Relaxed structures from a DFT study of these cases:
- MoO2Br2 adsorbed on a full inhibitor layer of butanethiol (bound by BuSH → C4H9S* + ½ H2; 5.6 per nm²) on bare TiN(100)
- the reaction MoO2Br2 → MoO2Br* + Br* at a full inhibitor layer of butanethiol (bound by BuSH → C4H9S* + ½ H2; 5.6 per nm²) on bare TiN(100)
- the reaction [C4H9S]* + MoO2Br2 → Br* + [C4H9S]MoO2Br at a full inhibitor layer of butanethiol (bound by BuSH → C4H9S* + ½ H2; 5.6 per nm²) on bare TiN(100)
- MoO2Br2 adsorbed on a full inhibitor layer of butanethiol (bound by BuSH → C4H9S* + ½ H2; 5.6 per nm²), less one molecule per cell, on bare TiN(100)
- the reaction [C4H9S]* + MoO2Br2 → Br* + [C4H9S]MoO2Br* at a full inhibitor layer of butanethiol (bound by BuSH → C4H9S* + ½ H2; 5.6 per nm²), less one molecule per cell, on bare TiN(100)
- the reaction MoO2Br2 → MoO2Br* + Br* at a full inhibitor layer of butanethiol (bound by BuSH → C4H9S* + ½ H2; 5.6 per nm²), less one molecule per cell, on bare TiN(100)

They can include metastable forms and reference structures, such as a clean host or a free molecule. Learned potentials proposed many of the starting structures, and made any amorphous part.

A slab (BrC36H81N80S9Ti80), relaxed in r2SCAN+rVV10 with the first 80 atoms held:
287
Lattice="13.3585 0 0 0 13.3585 0 0 0 32.5" pbc="T T F"
N 0 0 6
N 6.679 0 6
Ti 4.676 0.668 6
Ti 11.355 0.668 6
N 2.672 1.336 6
N 9.351 1.336 6
Ti 0.668 2.004 6
Ti 7.347 2.004 6
N 5.343 2.672 6
N 12.023 2.672 6
Ti 3.34 3.34 6
Ti 10.019 3.34 6
N 1.336 4.008 6
N 8.015 4.008 6
Ti 6.011 4.676 6
Ti 12.691 4.676 6
N 4.008 5.343 6
N 10.687 5.343 6
Ti 2.004 6.011 6
Ti 8.683 6.011 6
N 0 6.679 6
N 6.679 6.679 6
Ti 4.676 7.347 6
Ti 11.355 7.347 6
N 2.672 8.015 6
N 9.351 8.015 6
Ti 0.668 8.683 6
Ti 7.347 8.683 6
N 5.343 9.351 6
N 12.023 9.351 6
Ti 3.34 10.019 6
Ti 10.019 10.019 6
N 1.336 10.687 6
N 8.015 10.687 6
Ti 6.011 11.355 6
Ti 12.691 11.355 6
N 4.008 12.023 6
N 10.687 12.023 6
Ti 2.004 12.691 6
Ti 8.683 12.691 6
Ti 0 0 8.112
Ti 6.679 0 8.112
N 4.676 0.668 8.112
N 11.355 0.668 8.112
Ti 2.672 1.336 8.112
Ti 9.351 1.336 8.112
N 0.668 2.004 8.112
N 7.347 2.004 8.112
Ti 5.343 2.672 8.112
Ti 12.023 2.672 8.112
N 3.34 3.34 8.112
N 10.019 3.34 8.112
Ti 1.336 4.008 8.112
Ti 8.015 4.008 8.112
N 6.011 4.676 8.112
N 12.691 4.676 8.112
Ti 4.008 5.343 8.112
Ti 10.687 5.343 8.112
N 2.004 6.011 8.112
N 8.683 6.011 8.112
Ti 0 6.679 8.112
Ti 6.679 6.679 8.112
N 4.676 7.347 8.112
N 11.355 7.347 8.112
Ti 2.672 8.015 8.112
Ti 9.351 8.015 8.112
N 0.668 8.683 8.112
N 7.347 8.683 8.112
Ti 5.343 9.351 8.112
Ti 12.023 9.351 8.112
N 3.34 10.019 8.112
N 10.019 10.019 8.112
Ti 1.336 10.687 8.112
Ti 8.015 10.687 8.112
N 6.011 11.355 8.112
N 12.691 11.355 8.112
Ti 4.008 12.023 8.112
Ti 10.687 12.023 8.112
N 2.004 12.691 8.112
N 8.683 12.691 8.112
Ti 4.668 0.672 10.217
Ti 11.373 0.667 10.23
Ti 0.659 1.995 10.233
Ti 7.359 2.013 10.227
Ti 10.005 3.326 10.237
Ti 3.354 3.351 10.227
Ti 6.014 4.665 10.231
Ti 12.702 4.677 10.228
Ti 1.995 6.001 10.236
Ti 8.702 6.011 10.229
N 6.683 6.677 10.24
Ti 11.328 7.34 10.248
Ti 4.67 7.365 10.209
Ti 0.675 8.681 10.228
Ti 7.361 8.677 10.224
Ti 3.322 10.012 10.234
Ti 10.033 10.002 10.235
N 8.018 10.687 10.236
Ti 12.676 11.342 10.237
Ti 5.999 11.366 10.205
Ti 2.018 12.696 10.226
Ti 8.676 12.697 10.219
N 6.675 0.012 10.256
N 2.666 1.348 10.266
N 9.359 1.325 10.272
N 5.352 2.669 10.275
N 12.019 2.673 10.263
N 1.341 3.997 10.276
N 8.015 4.012 10.263
N 10.692 5.328 10.279
N 4.009 5.354 10.269
N 13.352 6.682 10.267
N 2.671 8.006 10.272
N 9.346 8.014 10.257
N 12.025 9.335 10.278
N 5.342 9.362 10.262
N 1.328 10.694 10.268
N 4.006 12.015 10.269
N 10.681 12.02 10.265
N 0.005 13.344 10.274
N 4.618 0.654 12.223
Ti 6.688 6.687 12.233
N 4.736 7.394 12.235
N 0.72 8.713 12.247
Ti 8.017 10.687 12.227
N 6.062 11.396 12.227
N 11.411 0.689 12.295
Ti 9.36 1.291 12.35
N 0.61 1.963 12.289
N 7.4 2.015 12.285
N 9.974 3.298 12.285
N 3.41 3.381 12.254
N 5.989 4.685 12.326
N 12.746 4.705 12.255
N 1.947 5.976 12.303
N 8.688 6.012 12.311
N 11.297 7.303 12.3
N 7.325 8.692 12.33
N 3.279 9.992 12.304
N 12.619 11.311 12.293
N 2.069 12.725 12.26
N 8.608 12.669 12.259
Ti 6.658 0.028 12.384
Ti 2.669 1.361 12.385
Ti 5.373 2.66 12.373
Ti 12.027 2.668 12.394
Ti 1.351 3.984 12.389
Ti 8.018 4 12.427
Ti 10.696 5.309 12.354
Ti 4.013 5.369 12.387
Ti 0.01 6.688 12.398
Ti 2.693 7.99 12.384
Ti 12.019 9.309 12.361
Ti 5.335 9.377 12.376
N 10.027 10.028 12.357
Ti 1.332 10.703 12.382
Ti 4.029 11.99 12.383
Ti 10.692 12.026 12.385
Ti 0.018 13.326 12.375
Ti 9.327 8.009 12.514
S 5.654 0.992 14.507
S 2.319 2.732 14.503
S 11.834 3.89 14.542
S 3.694 6.752 14.512
S 13.152 7.964 14.54
S 5.03 10.737 14.498
S 0.967 12.052 14.514
S 10.224 13.127 14.566
H 7.06 7.012 14.801
Br 7.813 4.272 14.887
S 9.177 8.203 14.866
H 7.985 12.298 14.923
H 9.191 10.999 15.022
H 0.239 1.77 15.284
H 1.628 5.784 15.31
H 2.888 9.935 15.27
H 12.224 11.104 15.255
C 8.972 12.032 15.32
H 9.929 2.695 15.408
H 11.279 6.741 15.441
H 6.879 8.672 15.402
C 7.504 7.774 15.456
H 7.679 1.587 15.702
C 1.209 1.993 15.74
C 3.859 10.122 15.741
C 13.192 11.302 15.727
C 10.867 3.051 15.836
C 2.589 6.037 15.771
C 12.216 7.117 15.853
H 1.665 1.04 16.019
C 6.695 1.207 15.984
H 0.268 10.335 15.99
H 11.44 2.173 16.145
H 3.055 5.099 16.083
H 4.239 9.162 16.098
H 12.812 6.25 16.151
H 6.815 0.195 16.38
H 3.328 12.067 16.484
H 5.847 3.081 16.627
H 10.231 4.947 16.577
H 1.844 7.857 16.643
H 0.47 3.778 16.683
H 5.646 6.248 16.672
H 11.351 8.89 16.674
H 12.38 13.03 16.712
H 3.992 1.454 16.834
C 8.963 12.11 16.838
H 8.171 6.305 16.86
C 7.555 7.21 16.867
C 3.739 11.129 16.876
H 7 11.235 16.928
C 6.037 2.085 17.041
C 1.068 2.901 16.954
C 10.609 4.009 16.991
C 2.412 6.975 16.958
C 11.954 8.045 17.025
C 13.034 12.185 16.957
H 2.058 3.273 17.236
H 8.306 10.105 17.196
H 9.966 11.9 17.22
H 0.647 12.611 17.228
H 8.722 13.129 17.156
H 3.395 7.334 17.28
H 4.74 11.365 17.256
C 6.168 6.876 17.402
H 12.9 8.461 17.388
C 7.967 11.119 17.432
H 8.639 3.358 17.502
H 11.559 4.245 17.484
H 5.585 7.802 17.483
H 8.051 7.925 17.533
C 4.751 1.512 17.622
H 1.88 10.365 17.636
H 0.742 5.932 17.841
H 10.318 6.879 17.776
H 10.163 1.387 17.931
H 12.826 1.797 17.892
H 6.762 2.22 17.855
H 11.581 10.873 17.861
H 4.928 0.482 17.954
C 9.6 3.483 18.009
C 2.876 10.613 18.02
C 1.729 6.298 18.142
C 0.456 2.187 18.154
C 11.224 7.35 18.169
C 12.481 11.419 18.155
H 1.069 1.309 18.391
H 2.304 5.41 18.424
H 3.296 9.674 18.396
H 4.058 3.38 18.476
H 13.204 10.65 18.451
H 11.848 6.539 18.563
C 10.004 2.173 18.673
H 6.743 5.216 18.666
C 4.24 2.347 18.787
H 9.446 4.252 18.775
C 6.217 6.171 18.75
H 2.347 12.566 18.804
H 10.185 9.096 18.922
C 7.798 11.288 18.935
H 5.215 5.966 19.133
H 1.021 8.117 19.096
H 11.41 13.057 19.089
H 3.308 1.95 19.194
H 10.932 2.286 19.24
H 13.081 3.951 19.189
C 2.761 11.618 19.158
H 7.392 12.276 19.172
C 1.59 7.218 19.347
C 10.85 8.309 19.291
H 7.12 10.539 19.35
C 12.174 12.319 19.343
H 9.234 1.822 19.363
C 0.353 3.079 19.383
H 6.743 6.776 19.495
H 8.757 11.195 19.452
H 4.973 2.378 19.598
H 3.743 11.832 19.588
H 1.337 3.447 19.683
H 2.571 7.542 19.707
H 11.735 8.796 19.709
H 13.065 12.864 19.664
H 2.117 11.25 19.959
H 10.335 7.793 20.104
H 13.283 2.541 20.231
H 1.08 6.719 20.173
H 11.81 11.741 20.196

A molecule (BrC4H9MoO2S), relaxed in r2SCAN+rVV10:
18
BrC4H9MoO2S
C 0.926 1.671 1.981
C 0.261 0.743 0.975
C 0.846 0.899 -0.422
C 0.193 0.013 -1.47
S 0.577 -1.772 -1.193
H 0.497 1.55 2.976
H 1.997 1.468 2.053
H 0.807 2.718 1.691
H -0.816 0.936 0.938
H 0.372 -0.295 1.299
H 0.723 1.936 -0.757
H 1.923 0.705 -0.402
H 0.569 0.222 -2.472
H -0.89 0.155 -1.485
Mo -1.537 -2.583 -0.847
O -2.347 -1.531 0.196
O -1.36 -4.094 -0.127
Br -2.741 -2.742 -2.934

A slab (Br2C36H81MoN80O2S9Ti80), relaxed in r2SCAN+rVV10 with the first 80 atoms held:
291
Lattice="13.3585 0 0 0 13.3585 0 0 0 30" pbc="T T F"
N 0 0 6
N 6.679 0 6
Ti 4.676 0.668 6
Ti 11.355 0.668 6
N 2.672 1.336 6
N 9.351 1.336 6
Ti 0.668 2.004 6
Ti 7.347 2.004 6
N 5.343 2.672 6
N 12.023 2.672 6
Ti 3.34 3.34 6
Ti 10.019 3.34 6
N 1.336 4.008 6
N 8.015 4.008 6
Ti 6.011 4.676 6
Ti 12.691 4.676 6
N 4.008 5.343 6
N 10.687 5.343 6
Ti 2.004 6.011 6
Ti 8.683 6.011 6
N 0 6.679 6
N 6.679 6.679 6
Ti 4.676 7.347 6
Ti 11.355 7.347 6
N 2.672 8.015 6
N 9.351 8.015 6
Ti 0.668 8.683 6
Ti 7.347 8.683 6
N 5.343 9.351 6
N 12.023 9.351 6
Ti 3.34 10.019 6
Ti 10.019 10.019 6
N 1.336 10.687 6
N 8.015 10.687 6
Ti 6.011 11.355 6
Ti 12.691 11.355 6
N 4.008 12.023 6
N 10.687 12.023 6
Ti 2.004 12.691 6
Ti 8.683 12.691 6
Ti 0 0 8.112
Ti 6.679 0 8.112
N 4.676 0.668 8.112
N 11.355 0.668 8.112
Ti 2.672 1.336 8.112
Ti 9.351 1.336 8.112
N 0.668 2.004 8.112
N 7.347 2.004 8.112
Ti 5.343 2.672 8.112
Ti 12.023 2.672 8.112
N 3.34 3.34 8.112
N 10.019 3.34 8.112
Ti 1.336 4.008 8.112
Ti 8.015 4.008 8.112
N 6.011 4.676 8.112
N 12.691 4.676 8.112
Ti 4.008 5.343 8.112
Ti 10.687 5.343 8.112
N 2.004 6.011 8.112
N 8.683 6.011 8.112
Ti 0 6.679 8.112
Ti 6.679 6.679 8.112
N 4.676 7.347 8.112
N 11.355 7.347 8.112
Ti 2.672 8.015 8.112
Ti 9.351 8.015 8.112
N 0.668 8.683 8.112
N 7.347 8.683 8.112
Ti 5.343 9.351 8.112
Ti 12.023 9.351 8.112
N 3.34 10.019 8.112
N 10.019 10.019 8.112
Ti 1.336 10.687 8.112
Ti 8.015 10.687 8.112
N 6.011 11.355 8.112
N 12.691 11.355 8.112
Ti 4.008 12.023 8.112
Ti 10.687 12.023 8.112
N 2.004 12.691 8.112
N 8.683 12.691 8.112
Ti 4.695 0.655 10.213
Ti 11.374 0.671 10.217
N 2.678 1.336 10.234
Ti 0.652 1.997 10.208
Ti 7.363 2.022 10.24
Ti 10.023 3.321 10.245
Ti 5.997 4.662 10.245
Ti 12.7 4.686 10.221
N 10.681 5.347 10.24
Ti 1.982 6.005 10.24
Ti 8.664 6.025 10.21
Ti 4.681 7.335 10.239
Ti 11.338 7.373 10.22
Ti 0.678 8.689 10.224
Ti 7.329 8.678 10.236
Ti 3.332 10 10.232
Ti 10.024 10.033 10.221
Ti 12.677 11.344 10.23
Ti 6.027 11.357 10.222
Ti 2.018 12.666 10.202
Ti 8.675 12.699 10.244
N 6.686 0.012 10.268
N 9.362 1.331 10.278
N 5.342 2.666 10.274
N 12.026 2.68 10.26
Ti 3.338 3.361 10.254
N 1.329 4.001 10.275
N 8.016 4.015 10.277
N 3.993 5.346 10.282
N 6.671 6.668 10.274
N 13.344 6.692 10.266
N 2.673 7.998 10.274
N 9.337 8.032 10.262
N 5.335 9.352 10.27
N 12.025 9.351 10.265
N 1.331 10.685 10.264
N 8.02 10.683 10.269
N 4.019 12.004 10.257
N 10.683 12.036 10.268
N 0.012 13.341 10.261
N 4.622 0.619 12.247
N 11.446 0.694 12.245
Ti 2.692 1.334 12.214
N 0.713 1.934 12.238
Ti 10.678 5.349 12.222
N 8.725 6.056 12.238
N 2.079 12.699 12.221
N 7.423 2.04 12.292
N 5.939 4.64 12.31
N 12.65 4.745 12.286
N 1.906 5.98 12.296
N 11.275 7.341 12.277
N 4.726 7.372 12.273
N 0.719 8.71 12.262
N 7.275 8.651 12.294
N 3.273 9.979 12.292
N 10.076 10.058 12.253
N 12.629 11.329 12.297
N 6.073 11.385 12.254
N 8.618 12.666 12.297
Ti 6.669 0.037 12.371
Ti 9.39 1.335 12.39
Ti 5.347 2.664 12.386
Ti 12.06 2.666 12.374
N 3.325 3.328 12.442
N 10.037 3.346 12.421
Ti 1.274 4 12.369
Ti 8.025 4.024 12.394
Ti 3.972 5.335 12.404
Ti 6.692 6.645 12.382
Ti 13.324 6.723 12.37
Ti 2.684 7.982 12.376
Ti 9.327 8.059 12.37
Ti 12.032 9.339 12.378
Ti 5.335 9.366 12.381
Ti 1.333 10.706 12.373
Ti 8.025 10.68 12.376
Ti 4.032 11.98 12.359
Ti 10.683 12.054 12.38
Ti 0.035 13.318 12.369
S 10.284 0.116 14.493
S 6.081 1.457 14.516
S 13.314 2.996 14.519
S 7.677 5.408 14.539
S 3.583 6.705 14.531
S 12.912 8.163 14.538
S 8.92 9.487 14.506
S 4.928 10.788 14.51
S 0.976 12.166 14.486
H 3.96 0.34 14.748
H 12.019 4.971 14.929
H 1.371 5.947 15.129
H 8.076 12.708 15.117
H 5.534 4.557 15.228
H 10.698 7.448 15.222
H 6.742 8.678 15.177
H 2.751 9.973 15.178
H 12.151 11.445 15.214
H 3.519 2.745 15.334
H 10.406 3.168 15.271
C 4.618 0.895 15.431
C 12.311 4.111 15.545
C 6.487 4.725 15.74
C 2.323 6.035 15.665
C 11.656 7.594 15.733
C 7.698 8.835 15.688
C 3.707 10.129 15.69
C 13.115 11.604 15.71
C 9.013 12.896 15.652
H 6.868 3.747 16.048
H 2.64 5.029 15.953
H 8.061 7.854 16.004
H 4.07 9.147 16.004
C 3.858 2.03 16.098
C 11.085 3.393 16.1
H 11.987 6.625 16.107
H 0.099 10.634 16.077
H 9.355 11.939 16.052
H 4.961 0.169 16.173
H 2.008 0.946 16.21
H 8.434 1.492 16.323
H 12.953 4.484 16.347
H 12.656 0.217 16.43
H 11.399 2.424 16.503
H 11.101 9.509 16.544
H 7.104 10.717 16.538
H 3.084 11.996 16.547
H 5.927 6.611 16.6
H 1.864 7.928 16.56
C 8.815 0.561 16.759
H 4.531 2.581 16.763
H 1.458 3.296 16.781
H 10.115 5.184 16.822
C 12.993 12.616 16.84
C 2.66 1.511 16.884
C 6.302 5.64 16.94
C 2.179 6.932 16.888
C 11.512 8.559 16.9
C 7.535 9.77 16.878
C 3.543 11.062 16.883
H 9.785 0.798 17.21
C 10.345 4.175 17.184
H 9.375 3.691 17.349
H 12.507 8.775 17.308
H 8.524 10.004 17.29
H 4.534 11.319 17.277
H 0.625 12.792 17.273
H 7.276 5.82 17.411
H 3.161 7.051 17.36
H 6.908 13.149 17.392
C 1.867 2.627 17.539
H 4.357 4.912 17.495
H 0.196 6.339 17.454
H 11.054 11.961 17.508
H 3.013 0.807 17.647
H 9.635 7.774 17.609
H 5.673 8.944 17.571
H 1.71 10.203 17.615
C 7.867 0.072 17.844
C 1.188 6.392 17.914
C 12.045 12.153 17.939
C 5.336 5.053 17.966
C 10.634 7.987 18.009
C 6.666 9.168 17.977
C 2.707 10.448 18.001
H 1.03 2.241 18.128
H 2.502 3.226 18.199
H 1.459 5.368 18.191
H 5.677 4.053 18.26
H 11.046 7.024 18.329
H 7.089 8.206 18.285
H 3.154 9.495 18.306
H 12.393 11.193 18.337
H 8.273 12.516 18.291
H 12.067 4.738 18.409
H 7.164 2.012 18.508
C 11.101 4.236 18.506
H 11.592 0.778 18.689
C 7.648 1.122 18.923
H 11.299 3.23 18.887
H 4.859 6.93 18.948
H 0.835 8.276 18.939
H 10.133 9.894 18.925
H 6.115 11.048 18.916
H 2.106 12.312 18.95
C 11.936 13.169 19.067
C 5.188 5.921 19.209
C 1.117 7.245 19.173
C 10.527 8.915 19.211
C 6.536 10.078 19.191
C 2.581 11.364 19.212
H 10.53 4.771 19.268
H 8.6 1.437 19.359
H 12.904 13.337 19.543
H 7.512 10.263 19.646
H 3.564 11.595 19.63
H 7.02 0.746 19.732
H 6.14 6.013 19.738
H 2.084 7.269 19.681
H 11.508 9.078 19.664
H 11.235 12.844 19.839
H 4.456 5.5 19.9
H 0.388 6.844 19.88
H 9.87 8.501 19.979
H 5.891 9.637 19.953
H 1.985 10.901 20.001
Br 4.246 1.816 20.396
O 2.024 4.358 20.639
O 0.879 1.855 20.803
Mo 2.206 2.795 21.247
Br 2.369 2.882 23.647

A slab (Br2C36H81MoN80O2S9Ti80), relaxed in r2SCAN+rVV10 with the first 80 atoms held:
291
Lattice="13.3585 0 0 0 13.3585 0 0 0 30" pbc="T T F"
N 0 0 6
N 6.679 0 6
Ti 4.676 0.668 6
Ti 11.355 0.668 6
N 2.672 1.336 6
N 9.351 1.336 6
Ti 0.668 2.004 6
Ti 7.347 2.004 6
N 5.343 2.672 6
N 12.023 2.672 6
Ti 3.34 3.34 6
Ti 10.019 3.34 6
N 1.336 4.008 6
N 8.015 4.008 6
Ti 6.011 4.676 6
Ti 12.691 4.676 6
N 4.008 5.343 6
N 10.687 5.343 6
Ti 2.004 6.011 6
Ti 8.683 6.011 6
N 0 6.679 6
N 6.679 6.679 6
Ti 4.676 7.347 6
Ti 11.355 7.347 6
N 2.672 8.015 6
N 9.351 8.015 6
Ti 0.668 8.683 6
Ti 7.347 8.683 6
N 5.343 9.351 6
N 12.023 9.351 6
Ti 3.34 10.019 6
Ti 10.019 10.019 6
N 1.336 10.687 6
N 8.015 10.687 6
Ti 6.011 11.355 6
Ti 12.691 11.355 6
N 4.008 12.023 6
N 10.687 12.023 6
Ti 2.004 12.691 6
Ti 8.683 12.691 6
Ti 0 0 8.112
Ti 6.679 0 8.112
N 4.676 0.668 8.112
N 11.355 0.668 8.112
Ti 2.672 1.336 8.112
Ti 9.351 1.336 8.112
N 0.668 2.004 8.112
N 7.347 2.004 8.112
Ti 5.343 2.672 8.112
Ti 12.023 2.672 8.112
N 3.34 3.34 8.112
N 10.019 3.34 8.112
Ti 1.336 4.008 8.112
Ti 8.015 4.008 8.112
N 6.011 4.676 8.112
N 12.691 4.676 8.112
Ti 4.008 5.343 8.112
Ti 10.687 5.343 8.112
N 2.004 6.011 8.112
N 8.683 6.011 8.112
Ti 0 6.679 8.112
Ti 6.679 6.679 8.112
N 4.676 7.347 8.112
N 11.355 7.347 8.112
Ti 2.672 8.015 8.112
Ti 9.351 8.015 8.112
N 0.668 8.683 8.112
N 7.347 8.683 8.112
Ti 5.343 9.351 8.112
Ti 12.023 9.351 8.112
N 3.34 10.019 8.112
N 10.019 10.019 8.112
Ti 1.336 10.687 8.112
Ti 8.015 10.687 8.112
N 6.011 11.355 8.112
N 12.691 11.355 8.112
Ti 4.008 12.023 8.112
Ti 10.687 12.023 8.112
N 2.004 12.691 8.112
N 8.683 12.691 8.112
Ti 4.695 0.655 10.212
Ti 11.373 0.671 10.22
N 2.678 1.336 10.234
Ti 0.653 1.998 10.208
Ti 7.363 2.022 10.241
Ti 10.022 3.322 10.245
Ti 5.997 4.661 10.245
Ti 12.7 4.685 10.222
N 10.681 5.347 10.241
Ti 1.981 6.005 10.241
Ti 8.664 6.025 10.211
Ti 4.681 7.335 10.239
Ti 11.338 7.373 10.221
Ti 0.677 8.689 10.224
Ti 7.329 8.678 10.236
Ti 3.332 10.001 10.231
Ti 10.024 10.034 10.223
Ti 12.677 11.345 10.231
Ti 6.028 11.357 10.223
Ti 2.017 12.666 10.202
Ti 8.676 12.7 10.245
N 6.686 0.011 10.268
N 9.361 1.332 10.28
N 5.342 2.666 10.273
N 12.025 2.68 10.262
Ti 3.338 3.361 10.254
N 1.329 4.002 10.275
N 8.016 4.015 10.277
N 3.993 5.345 10.283
N 6.671 6.669 10.273
N 13.344 6.692 10.267
N 2.672 7.999 10.273
N 9.338 8.031 10.263
N 5.335 9.352 10.27
N 12.024 9.352 10.265
N 1.331 10.685 10.264
N 8.02 10.684 10.27
N 4.019 12.005 10.257
N 10.683 12.036 10.27
N 0.011 13.342 10.261
N 4.621 0.619 12.247
Ti 2.691 1.333 12.213
N 0.712 1.934 12.239
Ti 10.678 5.348 12.223
N 8.725 6.055 12.242
N 2.079 12.699 12.22
N 11.444 0.696 12.25
N 7.421 2.039 12.293
N 5.938 4.64 12.307
N 12.65 4.745 12.284
N 1.906 5.981 12.298
N 11.277 7.341 12.28
N 4.725 7.371 12.273
N 0.719 8.71 12.26
N 7.275 8.651 12.292
N 3.273 9.98 12.293
N 10.076 10.059 12.258
N 12.63 11.33 12.298
N 6.073 11.385 12.254
N 8.62 12.667 12.297
Ti 6.668 0.037 12.371
Ti 9.388 1.335 12.393
Ti 5.346 2.664 12.385
Ti 12.058 2.667 12.374
N 3.323 3.328 12.442
N 10.037 3.347 12.425
Ti 1.275 3.998 12.371
Ti 8.023 4.024 12.396
Ti 3.97 5.337 12.403
Ti 6.691 6.645 12.38
Ti 13.324 6.725 12.37
Ti 2.684 7.983 12.376
Ti 9.329 8.056 12.372
Ti 12.03 9.341 12.38
Ti 5.335 9.366 12.381
Ti 1.332 10.707 12.373
Ti 8.026 10.677 12.375
Ti 4.032 11.98 12.359
Ti 10.684 12.058 12.383
Ti 0.036 13.319 12.37
S 10.274 0.118 14.508
S 6.075 1.462 14.515
S 13.323 3.006 14.52
S 7.659 5.4 14.541
S 3.584 6.717 14.533
S 12.925 8.19 14.544
S 8.919 9.459 14.509
S 4.932 10.792 14.511
S 0.983 12.182 14.487
H 3.95 0.35 14.757
H 12.003 4.976 14.87
H 1.374 5.971 15.145
H 8.084 12.619 15.057
H 5.491 4.587 15.205
H 6.746 8.621 15.158
H 2.754 9.979 15.181
H 12.161 11.469 15.228
H 3.501 2.751 15.341
H 10.726 7.465 15.261
C 4.612 0.906 15.435
C 12.372 4.177 15.528
H 10.499 3.105 15.559
C 8.997 12.836 15.625
C 6.446 4.726 15.723
C 2.328 6.055 15.678
C 7.696 8.788 15.678
C 3.711 10.137 15.692
C 13.124 11.639 15.721
C 11.687 7.631 15.761
H 6.801 3.736 16.021
H 2.642 5.048 15.966
H 8.069 7.81 15.992
H 4.074 9.156 16.008
H 9.363 11.882 16.013
C 3.858 2.044 16.104
H 12.034 6.673 16.146
H 0.111 10.676 16.104
H 4.957 0.183 16.178
H 13.065 4.638 16.238
H 2.016 0.952 16.255
H 8.298 1.378 16.322
C 11.225 3.508 16.275
H 12.671 0.265 16.406
H 11.13 9.56 16.536
H 7.064 10.654 16.525
H 3.081 12.004 16.546
H 5.886 6.601 16.605
H 1.857 7.946 16.57
C 8.707 0.457 16.749
H 10.115 5.311 16.664
H 4.539 2.603 16.753
H 11.617 2.649 16.832
H 1.459 3.3 16.838
C 12.999 12.669 16.834
C 2.678 1.522 16.916
C 6.277 5.632 16.933
C 2.194 6.957 16.898
C 11.539 8.616 16.912
C 7.511 9.717 16.869
C 3.547 11.072 16.883
C 10.543 4.478 17.234
H 6.843 12.858 17.218
H 9.64 0.726 17.256
H 3.186 7.096 17.346
H 12.533 8.84 17.32
H 8.493 9.969 17.285
H 4.538 11.336 17.272
H 0.628 12.846 17.273
H 8.661 3.42 17.427
H 7.259 5.82 17.384
H 4.354 4.878 17.534
H 0.236 6.324 17.527
H 11.052 12.032 17.491
C 1.891 2.634 17.587
H 9.661 7.835 17.623
H 5.661 8.857 17.554
H 1.723 10.2 17.621
H 3.051 0.821 17.672
C 7.725 13.228 17.755
H 11.301 4.907 17.9
C 12.038 12.228 17.93
C 5.344 5.03 17.98
C 1.24 6.411 17.956
C 10.653 8.07 18.028
C 6.649 9.097 17.963
C 2.719 10.457 18.004
C 9.452 3.822 18.065
H 1.071 2.24 18.194
H 2.535 3.236 18.235
H 1.545 5.4 18.243
H 8.179 12.349 18.227
H 5.707 4.034 18.262
H 7.088 8.141 18.27
H 3.175 9.51 18.314
H 12.379 11.275 18.348
H 6.767 1.712 18.376
H 11.066 7.122 18.385
H 11.583 0.868 18.644
H 9.853 2.994 18.655
C 7.294 0.863 18.822
H 8.994 4.533 18.758
H 10.129 10.002 18.878
H 6.051 10.958 18.914
H 2.095 12.317 18.942
H 4.857 6.895 18.981
H 0.853 8.3 18.96
C 11.919 13.263 19.04
C 5.216 5.893 19.228
C 1.18 7.285 19.202
C 10.522 9.034 19.2
C 6.498 9.998 19.182
C 2.586 11.378 19.21
H 8.155 1.258 19.367
H 12.881 0.076 19.528
H 6.625 0.397 19.548
H 7.469 10.204 19.638
H 3.568 11.628 19.621
H 6.182 6.005 19.728
H 2.162 7.353 19.676
H 11.495 9.216 19.665
H 11.207 12.952 19.808
H 4.514 5.456 19.942
H 0.491 6.871 19.94
H 5.864 9.535 19.942
H 9.855 8.639 19.968
H 2 10.913 20.006
Br 4.162 1.821 20.537
O 2.063 4.46 20.705
O 0.794 2.018 20.886
Mo 2.157 2.9 21.341
Br 2.285 3.007 23.739
